Relaxed surfaces of Mn2ReGeC (P4/mmm)

Miller indices refer to the conventional cell with roughly a = 4.0 Å, c = 4.0 Å. A slab's termination, or an adsorbate's site, needn't be the most stable one. Unless it was free, the lattice is the bulk crystal's, which may come from another functional.

A (100) slab (6 C, 6 Ge, 12 Mn and 6 Re atoms), relaxed in r2SCAN with the first 10 atoms held:
30
Lattice="5.6627 0 0 -0.0818 5.6621 0 0 0 24.4556" pbc="T T F"
Mn 1.337 1.356 11.234
Re 4.168 1.356 11.234
C 2.732 2.772 11.234
Re 1.296 4.187 11.234
Mn 4.127 4.187 11.234
C 5.523 5.603 11.234
Mn 2.703 2.742 13.221
Ge 5.534 2.742 13.221
Ge 2.662 5.573 13.221
Mn 5.493 5.573 13.221
Mn 1.174 1.191 7.123
C 2.573 2.611 7.055
Mn 3.965 4.022 7.123
C 5.364 5.442 7.055
Re 3.988 1.173 7.45
Re 1.115 4.004 7.45
Ge 5.407 2.613 9.118
Ge 2.534 5.444 9.118
Mn 2.655 2.693 9.22
Mn 5.445 5.524 9.22
Re 4.194 1.382 15.104
Re 1.321 4.213 15.104
C 2.715 2.754 15.22
C 5.505 5.585 15.22
Mn 1.325 1.344 15.279
Mn 4.116 4.175 15.277
Ge 5.538 2.746 17.142
Ge 2.666 5.578 17.142
Mn 2.707 2.746 17.313
Mn 5.496 5.576 17.313

A (110) slab (8 C, 8 Ge, 16 Mn and 8 Re atoms), relaxed in r2SCAN with the first 16 atoms held:
40
Lattice="5.6801 0 0 0 8.066 0 0 0 25.6451" pbc="T T F"
C 0 0 11.432
Re 0 2.016 11.432
Ge 2.84 2.016 11.432
C 0 4.033 11.432
Re 0 6.049 11.432
Ge 2.84 6.049 11.432
Mn 1.42 0 12.823
Mn 4.26 0 12.823
Mn 1.42 4.033 12.823
Mn 4.26 4.033 12.823
C 2.84 0 14.213
Ge 0 2.016 14.213
Re 2.84 2.016 14.213
C 2.84 4.033 14.213
Ge 0 6.049 14.213
Re 2.84 6.049 14.213
Mn 1.187 0 7.595
Mn 4.493 4.033 7.595
C 2.937 0 8.542
C 2.743 4.033 8.542
Ge 0 2.016 8.629
Ge 0 6.049 8.629
Re 2.84 2.016 8.829
Re 2.84 6.049 8.829
Mn 4.465 0 9.802
Mn 1.215 4.033 9.802
Mn 1.59 0 10.198
Mn 4.09 4.033 10.198
Mn 4.43 0 15.447
Mn 1.25 4.033 15.447
Mn 1.625 0 15.843
Mn 4.055 4.033 15.843
Re 0 2.016 16.816
Re 0 6.049 16.816
Ge 2.84 2.016 17.015
Ge 2.84 6.049 17.015
C 0.097 0 17.103
C 5.583 4.033 17.103
Mn 4.027 0 18.05
Mn 1.653 4.033 18.05

A (001) slab (6 C, 6 Ge, 12 Mn and 6 Re atoms), relaxed in r2SCAN with the first 10 atoms held:
30
Lattice="5.5626 0 0 0 5.6801 0 0 0 24.6024" pbc="T T F"
C 0 0 11.293
Mn 1.391 1.42 11.293
Mn 4.172 1.42 11.293
C 2.781 2.84 11.293
Mn 1.391 4.26 11.293
Mn 4.172 4.26 11.293
Re 0 0 13.309
Ge 2.781 0 13.309
Ge 0 2.84 13.309
Re 2.781 2.84 13.309
C 0 0 7.109
C 2.781 2.84 7.109
Mn 1.391 1.42 7.447
Mn 4.172 1.42 7.447
Mn 1.391 4.26 7.447
Mn 4.172 4.26 7.447
Ge 2.781 0 9.249
Ge 0 2.84 9.249
Re 0 0 9.291
Re 2.781 2.84 9.291
C 0 0 15.317
Mn 1.391 1.42 15.313
Mn 4.172 1.42 15.313
C 2.781 2.84 15.317
Mn 1.391 4.26 15.313
Mn 4.172 4.26 15.313
Re 0 0 17.184
Re 2.781 2.84 17.184
Ge 2.781 0 17.417
Ge 0 2.84 17.417

A (210) slab (14 C, 14 Ge, 28 Mn and 14 Re atoms, net moment 1.3 μB), relaxed in r2SCAN with the first 30 atoms held:
70
Lattice="8.066 0 0 4.033 8.9627 0 0 0 25.9772" pbc="T T F"
Re 2.016 1.837 10.785
C 4.033 1.837 10.785
Re 6.049 1.837 10.785
C 8.066 1.837 10.785
Mn 4.033 6.318 10.785
Mn 8.066 6.318 10.785
Mn 4.033 0.055 11.667
Mn 8.066 0.055 11.667
Ge 6.049 4.537 11.667
Ge 10.082 4.537 11.667
Mn 4.033 2.755 12.548
Mn 8.066 2.755 12.548
C 4.033 7.237 12.548
Re 6.049 7.237 12.548
C 8.066 7.237 12.548
Re 10.082 7.237 12.548
Ge 2.016 0.974 13.429
Ge 6.049 0.974 13.429
Mn 4.033 5.455 13.429
Mn 8.066 5.455 13.429
Re 2.016 3.674 14.311
C 4.033 3.674 14.311
Re 6.049 3.674 14.311
C 8.066 3.674 14.311
Mn 4.033 8.155 14.311
Mn 8.066 8.155 14.311
Mn 4.033 1.892 15.192
Mn 8.066 1.892 15.192
Ge 6.049 6.373 15.192
Ge 10.082 6.373 15.192
C 8.066 0.035 7.148
C 4.033 0.055 7.138
Mn 4.033 4.061 7.369
Mn 8.066 4.051 7.378
Re 2.024 0.078 7.485
Re 6.042 0.078 7.485
Mn 4.033 7.172 8.038
Mn 8.066 7.163 7.996
Ge 2.04 2.604 8.091
Ge 6.026 2.604 8.091
Mn 8.066 1.052 8.936
C 4.033 5.367 8.936
C 8.066 5.375 8.933
Mn 4.033 0.988 8.969
Re 6.051 5.392 9.151
Re 10.081 5.392 9.151
Ge 6.051 8.055 9.797
Ge 10.081 8.055 9.797
Mn 4.033 3.634 9.962
Mn 8.066 3.653 9.988
Re 2.016 0.095 16.012
Re 6.05 0.095 16.012
Mn 4.033 4.67 16.02
Mn 8.066 4.673 16.019
C 4.033 0.125 16.071
C 8.066 0.123 16.07
Mn 4.033 7.29 16.961
Mn 8.066 7.291 16.963
Ge 2.018 2.642 17.176
Ge 6.048 2.642 17.176
Re 6.049 5.587 17.669
Re 10.083 5.587 17.669
C 4.033 5.54 17.957
C 8.066 5.539 17.955
Mn 4.033 0.799 18.127
Mn 8.066 0.798 18.125
Mn 4.033 3.602 18.421
Mn 8.066 3.602 18.421
Ge 6.049 7.979 18.604
Ge 10.083 7.979 18.604
